Relaxed surfaces of As3Ga2Rh7 (R-3m)

Miller indices refer to the conventional cell with roughly a = 4.1 Å, c = 35.1 Å. A slab's termination, or an adsorbate's site, needn't be the most stable one. Unless it was free, the lattice is the bulk crystal's, which may come from another functional.

A (0001) slab (6 As, 4 Ga and 14 Rh atoms), relaxed in RPBE with the first 12 atoms held:
24
Lattice="4.1624 0 0 0 7.2096 0 0 0 26.8035" pbc="T T F"
Rh 2.081 1.202 10.938
Rh 0 4.806 10.938
As 0 2.403 12.101
As 2.081 6.008 12.101
Rh 0 0 12.728
Rh 2.081 3.605 12.728
Rh 0 2.403 14.512
Rh 2.081 6.008 14.512
As 0 0 15.286
As 2.081 3.605 15.286
Rh 2.081 1.202 16.059
Rh 0 4.806 16.059
Rh 0 7.163 7.48
Ga 2.081 1.29 7.876
Ga 0 4.749 8.037
Rh 0 2.424 9.051
Rh 2.081 5.987 9.167
Ga 2.081 3.584 9.775
Ga 0 0.014 9.936
Rh 2.081 3.67 17.709
Rh 0 7.142 17.76
As 2.081 1.223 18.531
As 0 4.774 18.493
Rh 0 2.404 19.086

A (0001) slab with C added as an adsorbate (12 As, 1 C, 8 Ga and 28 Rh atoms), relaxed in RPBE with the first 34 atoms held:
49
Lattice="4.1624 7.2096 0 -4.1624 7.2096 0 0 0 26.8035" pbc="T T F"
Rh 0 2.404 6.468
Rh 0 9.613 6.468
As -2.081 8.433 7.022
As 2.081 8.433 7.022
As 0 4.774 7.061
As 0 11.984 7.061
Rh -2.081 3.67 7.844
Rh 2.081 3.67 7.844
Rh 0 7.142 7.793
Rh 0 14.351 7.793
Rh 0 4.806 9.494
Rh -2.081 8.411 9.494
Rh 2.081 8.411 9.494
Rh 0 12.016 9.494
As 0 0 10.268
As -2.081 3.605 10.268
As 2.081 3.605 10.268
As 0 7.21 10.268
Rh 0 2.403 11.041
Rh -2.081 6.008 11.041
Rh 2.081 6.008 11.041
Rh 0 9.613 11.041
Rh 0 0 12.825
Rh -2.081 3.605 12.825
Rh 2.081 3.605 12.825
Rh 0 7.21 12.825
As 0 2.403 13.453
As -2.081 6.008 13.453
As 2.081 6.008 13.453
As 0 9.613 13.453
Rh 0 4.806 14.615
Rh -2.081 8.411 14.615
Rh 2.081 8.411 14.615
Rh 0 12.016 14.615
Ga -0.001 0.016 15.577
Ga 0.001 7.225 15.577
Ga -2.081 10.804 15.615
Ga 2.081 10.731 15.837
Rh -2.081 5.926 16.342
Rh 0.017 2.387 16.543
Rh 2.081 6.013 16.478
Rh -0.017 9.597 16.543
Ga 0.18 4.648 17.533
Ga -0.18 11.858 17.533
Ga 2.081 8.414 17.58
Ga -2.081 8.947 17.792
Rh -3.929 7.054 18.08
Rh -0.233 7.054 18.08
C -2.081 6.709 18.209

A (0001) slab (12 As, 8 Ga and 28 Rh atoms), relaxed in RPBE with the first 34 atoms held:
48
Lattice="4.1624 7.2096 0 -4.1624 7.2096 0 0 0 26.8035" pbc="T T F"
Rh 0 2.404 6.468
Rh 0 9.613 6.468
As -2.081 8.433 7.022
As 2.081 8.433 7.022
As 0 4.774 7.061
As 0 11.984 7.061
Rh -2.081 3.67 7.844
Rh 2.081 3.67 7.844
Rh 0 7.142 7.793
Rh 0 14.351 7.793
Rh 0 4.806 9.494
Rh -2.081 8.411 9.494
Rh 2.081 8.411 9.494
Rh 0 12.016 9.494
As 0 0 10.268
As -2.081 3.605 10.268
As 2.081 3.605 10.268
As 0 7.21 10.268
Rh 0 2.403 11.041
Rh -2.081 6.008 11.041
Rh 2.081 6.008 11.041
Rh 0 9.613 11.041
Rh 0 0 12.825
Rh -2.081 3.605 12.825
Rh 2.081 3.605 12.825
Rh 0 7.21 12.825
As 0 2.403 13.453
As -2.081 6.008 13.453
As 2.081 6.008 13.453
As 0 9.613 13.453
Rh 0 4.806 14.615
Rh -2.081 8.411 14.615
Rh 2.081 8.411 14.615
Rh 0 12.016 14.615
Ga 0.001 0.017 15.623
Ga -0.001 7.227 15.623
Ga -2.081 10.789 15.783
Ga 2.081 10.795 15.782
Rh -2.081 5.985 16.39
Rh 2.081 5.981 16.379
Rh -0.001 2.428 16.506
Rh 0.001 9.638 16.506
Ga 0 4.751 17.522
Ga 0 11.961 17.522
Ga -2.081 8.492 17.685
Ga 2.081 8.499 17.683
Rh 0.005 7.165 18.076
Rh -0.005 14.375 18.076

A (01-18) slab (9 As, 6 Ga and 21 Rh atoms), relaxed in RPBE:
36
Lattice="4.1624 0 0 0 15.7398 0 0 0 23.1727" pbc="T T F"
Rh 0 11.633 7.531
As 2.081 10.376 7.801
Ga 2.081 7.318 7.91
Rh 0 8.861 8.199
Rh 2.081 15.035 8.485
As 0 13.758 8.77
Rh 0 6.165 8.918
Ga 2.081 4.633 9.004
Rh 2.081 12.363 9.288
As 2.081 1.447 9.596
Rh 0 3.078 9.565
Rh 2.081 9.56 10.146
Rh 0 0.203 10.222
As 0 8.233 10.578
Rh 2.081 6.722 11.063
Rh 0 13.069 11.143
Ga 0 5.192 11.186
Rh 2.081 3.796 11.586
As 2.081 11.666 11.586
Ga 0 2.4 11.987
Rh 0 10.263 12.029
Rh 2.081 0.87 12.11
As 0 15.099 12.595
Rh 0 7.389 12.951
Rh 2.081 13.771 13.027
Rh 0 4.514 13.608
As 2.081 6.145 13.577
Rh 2.081 10.969 13.884
Ga 2.081 2.959 14.169
Rh 0 1.427 14.254
As 0 9.574 14.402
Rh 2.081 8.297 14.688
Rh 0 14.471 14.974
Ga 2.081 0.274 15.263
As 2.081 12.956 15.372
Rh 0 11.699 15.641

A (01-18) slab with C added as an adsorbate (18 As, 1 C, 12 Ga and 42 Rh atoms), relaxed in RPBE with the first 46 atoms held:
73
Lattice="8.3249 0 0 0 15.7398 0 0 0 23.1727" pbc="T T F"
Rh 0 11.633 6.281
Rh 4.162 11.633 6.281
As 2.081 10.376 6.551
As 6.244 10.376 6.551
Ga 2.081 7.318 6.66
Ga 6.244 7.318 6.66
Rh 0 8.861 6.949
Rh 4.162 8.861 6.949
Rh 2.081 15.035 7.235
Rh 6.244 15.035 7.235
As 0 13.758 7.52
As 4.162 13.758 7.52
Rh 0 6.165 7.668
Rh 4.162 6.165 7.668
Ga 2.081 4.633 7.754
Ga 6.244 4.633 7.754
Rh 2.081 12.363 8.038
Rh 6.244 12.363 8.038
As 2.081 1.447 8.346
As 6.244 1.447 8.346
Rh 0 3.078 8.315
Rh 4.162 3.078 8.315
Rh 2.081 9.56 8.896
Rh 6.244 9.56 8.896
Rh 0 0.203 8.972
Rh 4.162 0.203 8.972
As 0 8.233 9.328
As 4.162 8.233 9.328
Rh 2.081 6.722 9.813
Rh 6.244 6.722 9.813
Ga 0 5.192 9.936
Ga 4.162 5.192 9.936
Rh 0 13.069 9.893
Rh 4.162 13.069 9.893
Rh 2.081 3.796 10.336
Rh 6.244 3.796 10.336
As 2.081 11.666 10.336
As 6.244 11.666 10.336
Ga 0 2.4 10.737
Ga 4.162 2.4 10.737
Rh 0 10.263 10.779
Rh 4.162 10.263 10.779
Rh 2.081 0.87 10.86
Rh 6.244 0.87 10.86
As 0 15.099 11.345
As 4.162 15.099 11.345
Rh 0 7.362 11.691
Rh 4.162 7.386 11.692
Rh 2.077 13.778 11.762
Rh 6.248 13.778 11.762
As 2.09 6.133 12.319
As 6.235 6.133 12.319
Rh 0 4.496 12.356
Rh 4.162 4.511 12.356
Rh 2.037 10.976 12.671
Rh 6.288 10.976 12.671
Ga 2.078 2.958 12.914
Ga 6.246 2.958 12.914
Rh 0 1.409 13.004
Rh 4.162 1.45 13.01
As 0 9.508 13.104
As 4.162 9.58 13.162
Rh 2.094 8.286 13.417
Rh 6.231 8.286 13.417
Rh 4.162 14.533 13.726
Rh 0 14.458 13.757
Ga 2.072 0.302 14.049
Ga 6.253 0.302 14.049
As 2.154 13.025 14.09
As 6.171 13.025 14.09
Rh 4.162 11.718 14.352
Rh 0 11.708 14.524
C 0.001 11.253 16.116

A (01-18) slab with C added as an adsorbate (18 As, 1 C, 12 Ga and 42 Rh atoms), relaxed in RPBE with the first 46 atoms held:
73
Lattice="8.3249 0 0 0 15.7398 0 0 0 23.1727" pbc="T T F"
Rh 0 11.633 6.281
Rh 4.162 11.633 6.281
As 2.081 10.376 6.551
As 6.244 10.376 6.551
Ga 2.081 7.318 6.66
Ga 6.244 7.318 6.66
Rh 0 8.861 6.949
Rh 4.162 8.861 6.949
Rh 2.081 15.035 7.235
Rh 6.244 15.035 7.235
As 0 13.758 7.52
As 4.162 13.758 7.52
Rh 0 6.165 7.668
Rh 4.162 6.165 7.668
Ga 2.081 4.633 7.754
Ga 6.244 4.633 7.754
Rh 2.081 12.363 8.038
Rh 6.244 12.363 8.038
As 2.081 1.447 8.346
As 6.244 1.447 8.346
Rh 0 3.078 8.315
Rh 4.162 3.078 8.315
Rh 2.081 9.56 8.896
Rh 6.244 9.56 8.896
Rh 0 0.203 8.972
Rh 4.162 0.203 8.972
As 0 8.233 9.328
As 4.162 8.233 9.328
Rh 2.081 6.722 9.813
Rh 6.244 6.722 9.813
Ga 0 5.192 9.936
Ga 4.162 5.192 9.936
Rh 0 13.069 9.893
Rh 4.162 13.069 9.893
Rh 2.081 3.796 10.336
Rh 6.244 3.796 10.336
As 2.081 11.666 10.336
As 6.244 11.666 10.336
Ga 0 2.4 10.737
Ga 4.162 2.4 10.737
Rh 0 10.263 10.779
Rh 4.162 10.263 10.779
Rh 2.081 0.87 10.86
Rh 6.244 0.87 10.86
As 0 15.099 11.345
As 4.162 15.099 11.345
Rh 0 7.258 11.655
Rh 4.162 7.448 11.799
Rh 2.085 13.772 11.799
Rh 6.24 13.772 11.799
As 2.142 5.988 12.264
As 6.183 5.988 12.264
Rh 0 4.427 12.355
Rh 4.162 4.478 12.363
Rh 2.128 11.001 12.687
Rh 6.197 11.001 12.687
Rh 0 1.471 13.011
Rh 4.162 1.461 13.01
Ga 2.078 2.948 12.965
Ga 6.247 2.948 12.965
As 4.162 9.607 13.189
As 0 10.011 13.196
Rh 1.856 8.213 13.385
Rh 6.469 8.213 13.385
C 0 7.858 13.63
Rh 4.162 14.532 13.742
Rh 0 14.568 13.727
Ga 2.08 0.32 14.029
Ga 6.245 0.32 14.029
As 2.12 13.061 14.174
As 6.205 13.061 14.174
Rh 4.162 11.755 14.422
Rh 0 11.924 14.514

A (01-18) slab with C added as an adsorbate (18 As, 1 C, 12 Ga and 42 Rh atoms), relaxed in RPBE with the first 46 atoms held:
73
Lattice="8.3249 0 0 0 15.7398 0 0 0 23.1727" pbc="T T F"
Rh 0 11.633 6.281
Rh 4.162 11.633 6.281
As 2.081 10.376 6.551
As 6.244 10.376 6.551
Ga 2.081 7.318 6.66
Ga 6.244 7.318 6.66
Rh 0 8.861 6.949
Rh 4.162 8.861 6.949
Rh 2.081 15.035 7.235
Rh 6.244 15.035 7.235
As 0 13.758 7.52
As 4.162 13.758 7.52
Rh 0 6.165 7.668
Rh 4.162 6.165 7.668
Ga 2.081 4.633 7.754
Ga 6.244 4.633 7.754
Rh 2.081 12.363 8.038
Rh 6.244 12.363 8.038
As 2.081 1.447 8.346
As 6.244 1.447 8.346
Rh 0 3.078 8.315
Rh 4.162 3.078 8.315
Rh 2.081 9.56 8.896
Rh 6.244 9.56 8.896
Rh 0 0.203 8.972
Rh 4.162 0.203 8.972
As 0 8.233 9.328
As 4.162 8.233 9.328
Rh 2.081 6.722 9.813
Rh 6.244 6.722 9.813
Ga 0 5.192 9.936
Ga 4.162 5.192 9.936
Rh 0 13.069 9.893
Rh 4.162 13.069 9.893
Rh 2.081 3.796 10.336
Rh 6.244 3.796 10.336
As 2.081 11.666 10.336
As 6.244 11.666 10.336
Ga 0 2.4 10.737
Ga 4.162 2.4 10.737
Rh 0 10.263 10.779
Rh 4.162 10.263 10.779
Rh 2.081 0.87 10.86
Rh 6.244 0.87 10.86
As 0 15.099 11.345
As 4.162 15.099 11.345
Rh 4.21 7.386 11.708
Rh 8.277 7.386 11.708
Rh 2.081 13.782 11.785
Rh 6.244 13.765 11.792
Rh 4.254 4.397 12.344
Rh 8.233 4.397 12.344
C 2.081 4.52 12.324
As 2.081 6.433 12.297
As 6.244 6.082 12.362
Rh 2.081 10.988 12.629
Rh 6.244 10.96 12.644
Ga 6.244 2.826 12.934
Rh 4.18 1.32 12.999
Rh 8.308 1.32 12.999
As 4.185 9.58 13.144
As 8.302 9.58 13.144
Ga 2.081 2.694 13.168
Rh 6.244 8.27 13.453
Rh 2.081 8.404 13.563
Rh 4.164 14.381 13.737
Rh 8.323 14.381 13.737
Ga 2.081 0.127 14.06
Ga 6.244 0.177 14.05
As 2.081 12.913 14.143
As 6.244 12.91 14.153
Rh 0.004 11.645 14.434
Rh 4.158 11.645 14.434

A (01-18) slab (18 As, 12 Ga and 42 Rh atoms), relaxed in RPBE with the first 46 atoms held:
72
Lattice="8.3249 0 0 0 15.7398 0 0 0 23.1727" pbc="T T F"
Rh 0 11.633 6.281
Rh 4.162 11.633 6.281
As 2.081 10.376 6.551
As 6.244 10.376 6.551
Ga 2.081 7.318 6.66
Ga 6.244 7.318 6.66
Rh 0 8.861 6.949
Rh 4.162 8.861 6.949
Rh 2.081 15.035 7.235
Rh 6.244 15.035 7.235
As 0 13.758 7.52
As 4.162 13.758 7.52
Rh 0 6.165 7.668
Rh 4.162 6.165 7.668
Ga 2.081 4.633 7.754
Ga 6.244 4.633 7.754
Rh 2.081 12.363 8.038
Rh 6.244 12.363 8.038
As 2.081 1.447 8.346
As 6.244 1.447 8.346
Rh 0 3.078 8.315
Rh 4.162 3.078 8.315
Rh 2.081 9.56 8.896
Rh 6.244 9.56 8.896
Rh 0 0.203 8.972
Rh 4.162 0.203 8.972
As 0 8.233 9.328
As 4.162 8.233 9.328
Rh 2.081 6.722 9.813
Rh 6.244 6.722 9.813
Ga 0 5.192 9.936
Ga 4.162 5.192 9.936
Rh 0 13.069 9.893
Rh 4.162 13.069 9.893
Rh 2.081 3.796 10.336
Rh 6.244 3.796 10.336
As 2.081 11.666 10.336
As 6.244 11.666 10.336
Ga 0 2.4 10.737
Ga 4.162 2.4 10.737
Rh 0 10.263 10.779
Rh 4.162 10.263 10.779
Rh 2.081 0.87 10.86
Rh 6.244 0.87 10.86
As 0 15.099 11.345
As 4.162 15.099 11.345
Rh 4.163 7.383 11.697
Rh 8.324 7.383 11.697
Rh 2.081 13.773 11.778
Rh 6.244 13.772 11.777
As 2.081 6.139 12.326
As 6.244 6.138 12.324
Rh 0.005 4.51 12.355
Rh 4.157 4.51 12.355
Rh 2.081 10.971 12.634
Rh 6.244 10.97 12.634
Ga 2.081 2.949 12.92
Ga 6.244 2.951 12.921
Rh 0 1.422 13.004
Rh 4.163 1.422 13.004
As 0 9.575 13.149
As 4.163 9.575 13.149
Rh 2.081 8.296 13.43
Rh 6.244 8.293 13.431
Rh 0 14.465 13.724
Rh 4.163 14.465 13.724
Ga 2.081 0.264 14.016
Ga 6.244 0.269 14.019
As 2.081 12.956 14.124
As 6.244 12.956 14.124
Rh -0.001 11.697 14.392
Rh 4.163 11.697 14.392
